SnIBr2 (C2/m)

This crystal was built from GeIBr2 (C2/m; itself a constructed crystal) by replacing Ge by Sn.

VASP relaxed the cell in HSE06+D3, with PBE PAW potentials (Br, Sn_d, I_GW), a 500 eV cutoff, Gaussian smearing of 0.02 eV, 25% exact exchange screened at 0.2 1/Å, and energies, forces and stresses corrected to twice the k-points along each axis by r2SCAN's change. A copy was also relaxed with r2SCAN+D3(BJ) (VASP) and the machine-learned potential MACE-MPA-0+D3(BJ).

Computing times, on virtual CPUs of a shared Intel Xeon server
Method | k-points | One run
HSE06+D3 (VASP) | 3×3×2 | not given
r2SCAN+D3(BJ) (VASP) | 4×4×3 | not given
GLLB-SC (GPAW) | 4×4×3 | 99 s on 2 CPUs
TASK (GPAW) | 4×4×3 | 5 min on 2 CPUs
CAM-B3LYP (VASP) | 2×2×2 | not given
MACE-MPA-0+D3(BJ) | n/a | under 1 s on 1 CPU
One run is the wall time to compute the 8-atom cell from scratch, at fixed geometry with those k-points, plus any analysis of its bands, orbitals and charges, which differs between methods. Semilocal runs correct the energies, forces and stresses of HSE06+D3 (VASP) for a coarse k-mesh, and a single run's time leaves them out.

Spin-orbit coupling is left out of the properties listed below, though the crystal holds I. The formation energy's elemental references include the Br2 molecule and the I2 molecule. HSE06+D3 (VASP): In tests on layered crystals, this functional mostly had a layer's own lattice within 1%, but put the layers 2 to 3% too far apart. The HSE06+D3 k-mesh is coarse, which can put its gap about 0.05 eV off.

Method | Band gap (eV) | Formation energy (eV/atom) | Volume per atom (Å³) | Bulk modulus (GPa)
HSE06+D3 | 2.90 | n/a | 47.16 | n/a
r2SCAN+D3(BJ) | 2.22 | −0.831 | 42.92 | n/a
MACE-MPA-0+D3(BJ) | n/a | −0.829 | 42.76 | 8

In HSE06+D3 the gap is indirect; the conduction edge is mainly Sn s, Br p and I p. CAM-B3LYP typically makes a semiconductor's gap 2.5 eV too wide. The hybrid CAM-B3LYP in the program VASP disagrees on the band gap, giving 5.49 eV.

At 0 K, MACE-MPA-0+D3(BJ) finds no imaginary vibration in a supercell of 64 atoms.

data_SnIBr2
_symmetry_space_group_name_H-M 'C2/m'
_symmetry_Int_Tables_number 12
_cell_length_a 7.43
_cell_length_b 12.41
_cell_length_c 8.715
_cell_angle_alpha 90
_cell_angle_beta 110.12
_cell_angle_gamma 90
loop_
_atom_site_label
_atom_site_fract_x
_atom_site_fract_y
_atom_site_fract_z
Sn1 0.0482 0 0.1715
Br1 0.2462 0.1606 0.2831
I1 0.738 0 0.2584